Relaxed structures: PbZr0.5Sn0.5O3/YScO3 on KTaO3(001)

Each layer is strained to the substrate's lattice, and an alloy is one ordered cell. In a superlattice, the layers' middles were held while the interfaces relaxed.

Bulk PbZr0.5Sn0.5O3, strained in its (001) plane, started from a⁻a⁻c⁺ tilts (PbZr0.5Sn0.5O3), relaxed in r2SCAN:
{"group": "P2_1/c", "cell": {"a": 5.643, "b": 5.643, "c": 10.146, "beta": 123.75}, "sites": [["O", "4e", 0.1822, 0.6998, 0.9784], ["O", "4e", 0.2809, 0.2034, 0.9796], ["O", "4e", 0.3011, 0.507, 0.7514], ["Pb", "4e", 0.256, 0.517, 0.2505], ["Sn", "2d", 0.5, 0, 0.5], ["Zr", "2a", 0, 0, 0]]}

A superlattice of the two layers (72 O, 11 Pb, 13 Sc, 5 Sn, 13 Y and 6 Zr atoms), relaxed in r2SCAN:
120
Lattice="5.643 0 0 0 5.643 0 -0.094 -0.1372 48.6191" pbc="T T T"
Zr 5.574 0.014 0.015
O 3.79 0.956 0.19
O 4.684 3.768 0.182
O 2.54 2.703 2.113
O 0.233 5.543 2.119
Pb 2.786 0.139 2.193
Pb 0.049 2.901 2.161
O 4.457 1.595 4.049
Zr 2.795 2.814 4.217
O 3.994 4.452 4.167
Sn -0.004 5.62 4.237
O 1.665 1.082 4.346
O 1.108 3.942 4.386
Pb 2.856 0.039 6.324
O 5.433 0.099 6.332
O 2.988 2.614 6.359
Pb 5.555 2.738 6.374
O 1.674 4.456 8.282
O 1.092 1.671 8.435
Sn 2.787 2.772 8.444
Zr 5.609 5.593 8.444
O 4.483 3.872 8.452
O 3.901 1.087 8.605
Pb 0.01 2.816 10.533
O 2.609 2.922 10.542
O 0.127 5.418 10.567
Pb 2.726 5.524 10.577
O 4.478 1.61 12.504
O 1.644 1.026 12.674
Zr 2.77 2.747 12.666
O 3.897 4.467 12.657
Sn 5.592 5.568 12.666
O 1.062 3.883 12.827
Pb 2.814 -0.031 14.755
O 5.413 0.076 14.764
O 2.931 2.571 14.789
Pb 5.531 2.678 14.799
O 1.629 4.408 16.731
O 1.05 1.618 16.863
Sn 2.743 2.724 16.884
O 4.434 3.83 16.892
Zr 5.569 5.543 16.888
O 3.857 1.037 17.061
Pb 5.598 2.755 18.944
O 2.559 2.851 18.976
O 0.076 5.393 19.021
Pb 2.688 5.504 19.046
O 4.387 1.539 20.779
Zr 2.714 2.711 21.1
Sn 5.516 5.519 21.115
O 0.991 3.828 21.215
O 3.731 4.495 21.219
O 1.609 0.923 21.34
O 5.128 0.071 23.144
O 3.001 2.367 23.144
Y 2.877 0.103 23.189
Pb 5.491 2.666 23.285
O 1.832 4.57 24.704
O 0.939 1.682 25.012
Sc 2.69 2.694 25.217
Sc 0.03 5.464 25.195
O 3.847 0.962 25.545
O 4.467 3.807 25.641
O 0.659 0.136 27.146
Y 5.519 2.349 27.101
O 2.034 3.057 27.146
Y 2.866 5.217 27.06
O 3.872 0.987 28.491
O 4.473 3.791 28.539
Sc 2.761 2.707 29.081
Sc 5.569 5.502 29.082
O 1.031 1.595 29.587
O 1.633 4.405 29.64
Y 2.653 0.179 31.046
O 3.473 2.356 31.031
Y 0.003 3.002 31.024
O 4.819 5.184 31.032
O 0.992 1.605 32.48
O 1.641 4.427 32.48
Sc 2.728 2.684 32.989
Sc 5.549 5.506 32.989
O 3.814 0.942 33.498
O 4.463 3.764 33.498
O 0.631 0.187 34.943
Y 5.48 2.371 34.943
O 2.003 3.009 34.943
Y 2.797 5.193 34.943
O 3.814 0.942 36.388
O 4.463 3.764 36.388
Sc 2.728 2.684 36.897
Sc 5.549 5.506 36.897
O 0.992 1.605 37.405
O 1.641 4.427 37.405
Y 2.658 0.176 38.85
O 3.452 2.36 38.85
Y -0.025 2.997 38.85
O 4.824 5.181 38.85
O 0.991 1.605 40.29
O 1.637 4.425 40.287
Sc 2.722 2.686 40.799
Sc 5.551 5.508 40.795
O 3.818 0.948 41.306
O 4.454 3.772 41.313
O 0.644 0.193 42.743
Y 5.466 2.37 42.746
O 1.991 3.013 42.746
Y 2.81 5.192 42.75
O 3.832 0.952 44.179
O 4.464 3.768 44.196
Sc 2.717 2.685 44.695
Sc -0.074 5.502 44.677
O 1.005 1.586 45.23
O 1.642 4.423 45.212
O 3.419 2.379 46.627
O 4.857 5.212 46.637
Y 2.644 0.196 46.674
Y -0.038 2.989 46.666
O 1.042 1.485 48.102
O 1.557 4.329 48.091
Sc 2.785 2.717 48.608
